Relaxed surfaces of ZrBi2 (Pnma)

Miller indices refer to the conventional cell with roughly a = 7.7 Å, b = 4.1 Å, c = 9.9 Å. A slab's termination, or an adsorbate's site, needn't be the most stable one. Unless it was free, the lattice is the bulk crystal's, which may come from another functional.

A (210) slab (32 Bi and 16 Zr atoms), relaxed in r2SCAN:
48
Lattice="9.9959 0 0 0 11.3881 0 0 0 24.8389" pbc="T T F"
Bi 5.43 1.08 7.795
Bi 1.814 1.513 7.755
Bi 4.585 4.095 7.841
Bi 9.564 6.774 7.795
Bi 3.184 7.207 7.755
Bi 0.413 9.789 7.841
Zr 1.563 4.592 8.087
Zr 3.435 10.286 8.087
Bi 8.461 3.714 8.483
Bi 6.533 9.408 8.483
Zr 8.233 0.618 9.029
Zr 6.761 6.312 9.029
Zr 3.496 2.008 10.309
Zr 1.502 7.702 10.309
Bi 5.449 4.233 10.848
Bi 9.545 9.927 10.848
Bi 0.531 1.483 10.918
Bi 1.572 4.589 10.933
Bi 4.467 7.178 10.918
Bi 3.426 10.283 10.933
Bi 6.471 1.114 11.388
Bi 8.523 6.809 11.388
Zr 8.449 3.657 11.564
Zr 6.545 9.351 11.564
Zr 3.451 5.087 13.275
Zr 1.547 10.781 13.275
Bi 3.525 1.936 13.45
Bi 1.473 7.63 13.45
Bi 9.465 1.567 13.921
Bi 6.57 4.155 13.905
Bi 5.529 7.261 13.921
Bi 8.424 9.849 13.905
Bi 0.451 4.512 13.99
Bi 4.547 10.206 13.99
Zr 6.5 1.043 14.53
Zr 8.494 6.737 14.53
Zr 1.763 2.432 15.81
Zr 3.235 8.126 15.81
Bi 3.463 5.031 16.355
Bi 1.535 10.725 16.355
Zr 6.561 4.153 16.751
Zr 8.433 9.847 16.751
Bi 4.566 1.97 17.043
Bi 9.583 4.649 16.998
Bi 0.432 7.664 17.043
Bi 5.411 10.343 16.998
Bi 8.182 1.537 17.084
Bi 6.812 7.231 17.084

A (210) slab (32 Bi and 16 Zr atoms), relaxed in r2SCAN:
48
Lattice="9.9959 0 0 0 11.3881 0 0 0 26.2464" pbc="T T F"
Bi 5.215 1.685 7.515
Bi 9.779 7.379 7.515
Bi 7.95 3.501 7.718
Bi 7.044 9.195 7.718
Zr 7.873 0.624 8.481
Zr 7.121 6.318 8.481
Bi 0.521 1.395 9.846
Bi 4.477 7.089 9.846
Zr 3.49 1.941 9.984
Bi 1.412 4.541 10.016
Zr 1.508 7.635 9.984
Bi 3.586 10.236 10.016
Bi 5.411 4.195 10.056
Bi 9.583 9.89 10.056
Bi 6.406 1.024 10.903
Zr 8.368 3.561 10.896
Bi 8.588 6.718 10.903
Zr 6.626 9.255 10.896
Zr 3.399 5.12 12.378
Zr 1.599 10.814 12.378
Bi 3.46 2.001 12.967
Bi 1.538 7.695 12.967
Bi 9.514 1.606 13.084
Bi 5.479 7.3 13.084
Bi 0.481 4.494 13.162
Bi 4.517 10.188 13.162
Bi 6.536 4.1 13.279
Bi 8.458 9.794 13.279
Zr 6.597 0.98 13.869
Zr 8.397 6.674 13.869
Bi 3.59 5.076 15.343
Bi 1.408 10.77 15.343
Zr 1.628 2.539 15.35
Zr 3.37 8.233 15.35
Bi 8.584 1.559 16.23
Bi 4.585 1.905 16.19
Bi 6.41 7.253 16.23
Bi 0.413 7.599 16.19
Zr 6.506 4.159 16.262
Zr 8.488 9.853 16.262
Bi 9.475 4.706 16.401
Bi 5.519 10.4 16.401
Zr 2.123 5.476 17.765
Zr 2.875 11.17 17.765
Bi 2.046 2.6 18.529
Bi 2.952 8.294 18.529
Bi 4.781 4.416 18.732
Bi 0.217 10.11 18.732

A (001) slab (16 Bi and 8 Zr atoms), relaxed in r2SCAN with the first 12 atoms held:
24
Lattice="4.1676 0 0 0 7.7598 0 0 0 33.93" pbc="T T F"
Bi 1.042 2.833 12.498
Bi 3.126 4.927 13.44
Bi 1.042 7.286 14.502
Zr 3.126 1.871 14.568
Bi 1.042 3.406 16.434
Zr 3.126 5.751 16.369
Bi 3.126 1.047 17.496
Bi 1.042 6.713 18.438
Bi 3.126 4.354 19.5
Zr 1.042 2.008 19.565
Bi 3.126 0.474 21.432
Zr 1.042 5.888 21.366
Bi 3.126 1.214 7.465
Bi 1.042 6.787 8.175
Bi 3.126 4.405 9.544
Zr 1.042 1.942 9.638
Zr 1.042 5.919 11.293
Bi 3.126 0.449 11.402
Bi 1.042 2.855 22.613
Bi 3.126 5.174 23.428
Zr 3.126 2.181 24.896
Bi 1.042 0.01 25.637
Zr 3.126 5.693 26.208
Bi 1.042 3.611 26.672

A (101) slab (16 Bi and 8 Zr atoms), relaxed in r2SCAN:
24
Lattice="4.1676 0 0 0 12.6544 0 0 0 26.2631" pbc="T T F"
Bi 1.042 2.696 7.444
Zr 3.126 0.684 7.943
Bi 3.126 9.421 8.376
Bi 1.042 6.078 8.627
Bi 1.042 11.58 9.409
Zr 3.126 3.845 9.533
Zr 1.042 8.908 10.728
Bi 3.126 1.01 10.793
Bi 3.126 6.599 10.969
Bi 1.042 3.415 11.791
Bi 3.126 10.209 12.654
Zr 1.042 12.538 12.704
Zr 3.126 4.875 13.559
Bi 1.042 7.204 13.609
Bi 3.126 1.344 14.472
Bi 1.042 10.814 15.294
Bi 1.042 3.748 15.47
Zr 3.126 8.505 15.535
Zr 1.042 0.914 16.731
Bi 3.126 5.833 16.854
Bi 3.126 11.335 17.636
Bi 1.042 7.992 17.887
Zr 1.042 4.075 18.32
Bi 3.126 2.062 18.819

A (103) slab (32 Bi and 16 Zr atoms), relaxed in r2SCAN:
48
Lattice="4.1676 0 0 0 25.3348 0 0 0 25.8768" pbc="T T F"
Bi 3.126 3.27 7.018
Bi 1.042 23.321 7.355
Zr 1.042 5.181 7.949
Bi 1.042 19.444 7.865
Bi 3.126 12.207 7.973
Bi 1.042 9.951 8.188
Bi 1.042 15.098 8.338
Bi 3.126 7.237 8.59
Zr 1.042 2.059 8.747
Zr 3.126 17.41 8.968
Zr 3.126 21.54 8.999
Bi 3.126 24.791 9.164
Zr 1.042 12.319 10.323
Bi 1.042 4.431 10.736
Zr 1.042 7.859 10.736
Bi 3.126 14.54 11.123
Bi 1.042 17.232 11.2
Bi 3.126 19.541 11.277
Bi 1.042 22.059 11.269
Bi 1.042 0.863 11.513
Bi 3.126 10.184 11.528
Zr 3.126 24.035 12.312
Zr 3.126 2.973 12.436
Bi 3.126 6.273 12.486
Bi 1.042 11.932 13.391
Zr 1.042 15.231 13.44
Zr 1.042 19.504 13.565
Bi 1.042 8.02 14.348
Bi 3.126 17.342 14.364
Bi 3.126 21.481 14.608
Bi 1.042 23.998 14.6
Bi 3.126 0.973 14.677
Bi 1.042 3.664 14.754
Zr 3.126 10.345 15.14
Bi 3.126 13.773 15.14
Zr 3.126 5.886 15.553
Bi 1.042 18.748 16.713
Zr 1.042 0.794 16.909
Zr 1.042 22 16.878
Zr 3.126 16.146 17.129
Bi 1.042 10.968 17.287
Bi 3.126 3.107 17.539
Bi 3.126 8.254 17.689
Bi 1.042 5.997 17.903
Zr 3.126 13.023 17.928
Bi 3.126 24.095 18.012
Bi 3.126 20.218 18.522
Bi 1.042 14.935 18.859
